Crystal record: MgMn2NAs (Cmcm)

MgMn2NAs was derived from CaMn2NP (Cmcm; itself a constructed crystal) by replacing P by As, then replacing Ca by Mg.

Structure relaxed by PBEsol in our DFT code. Relaxed separately: the hybrid HSE06 (our DFT code), the machine-learned potential SevenNet-l3i5 and r2SCAN (our DFT code).

Computing times, on virtual CPUs of a shared AMD EPYC server
Method | k-points | One run
PBEsol (our DFT code) | 9×9×4 | 44 s on 1 CPU
r2SCAN (our DFT code) | 9×9×4 | 41 s on 1 CPU
HSE06 (our DFT code) | 9×9×4 | 57 s on 6 CPUs
HSE06 (VASP) | 5×5×3 | not given
SevenNet-l3i5 | n/a | under 1 s on 1 CPU
PBEsol+DMFT (w2dynamics) | 12×12×6 | not given
One run is the wall time to compute the 10-atom cell from scratch, at fixed geometry with those k-points, plus any analysis of its bands, orbitals and charges, which differs between methods. DMFT's k-points and times are for primitive cells, which can have fewer atoms, and one run covers its bands and all the iterations of its loop.

The cell's proportions changed by 28% as it relaxed. The properties listed below are for a state with no moment on Mn. The formation energy's elemental references include antiferromagnetic fcc Mn. HSE06 tends to make a metal's bands too wide and its moments too large, so a GGA is often nearer to measurement. The density of states is a broadened average over interpolated bands, and can be 20% or more from the value at the Fermi level itself. A review of the runs doubts the highest phonon at Γ, band gap, density of states, formation energy, volume per atom, bulk modulus and shear modulus from r2SCAN (our DFT code), HSE06 (our DFT code) and HSE06 (VASP), as a missing or small moment may come from starting with too little spin, or none.

{"space_group": "Cmcm (No. 63)", "abc_angstrom": [3.066, 11.33, 6.872], "angles": [90, 90, 90], "sites": [["N", "4a", 0, 0, 0], ["As", "4c", 0, 0.2526, 0.25], ["Mg", "4c", 0, 0.521, 0.25], ["Mn", "8f", 0, 0.1519, 0.541]]}

Property | PBEsol | HSE06 | SevenNet-l3i5 | r2SCAN
Formation energy (eV/atom) | −0.405 | n/a | −0.392 | −0.200
Volume per atom (Å³) | 11.94 | 11.80 | 13.12 | 12.09
Bulk modulus (GPa) | n/a | n/a | 107 | 169
Density of states at E_F (states/eV per atom) | 0.89 | 0.44 | n/a | 0.78
Shear modulus (GPa) | n/a | n/a | 38 | 78
Debye temperature from elasticity (K) | n/a | n/a | 368 | 516
Highest phonon at Γ (cm⁻¹) | 881 | n/a | 941 | 866

It has no band gap in PBEsol, and the states at the Fermi level are mainly Mn d. It has none in HSE06 either. Dynamical mean-field theory (PBEsol+DMFT in w2dynamics; U = 6.8 eV and J = 0.76 eV on Mn d; a static U of 2 eV on As p and 6 eV on N p) describes the paramagnet at 600 K. Such results depend on U and J, and some true Mott insulators stay metals. The paramagnet is a metal whose quasiparticles are damped, so its mass enhancement is rough. It has a mass enhancement of 2.2 and unscreened d moments of up to 1.0 μB.

At 0 K, PBEsol finds no imaginary vibration at the zone centre.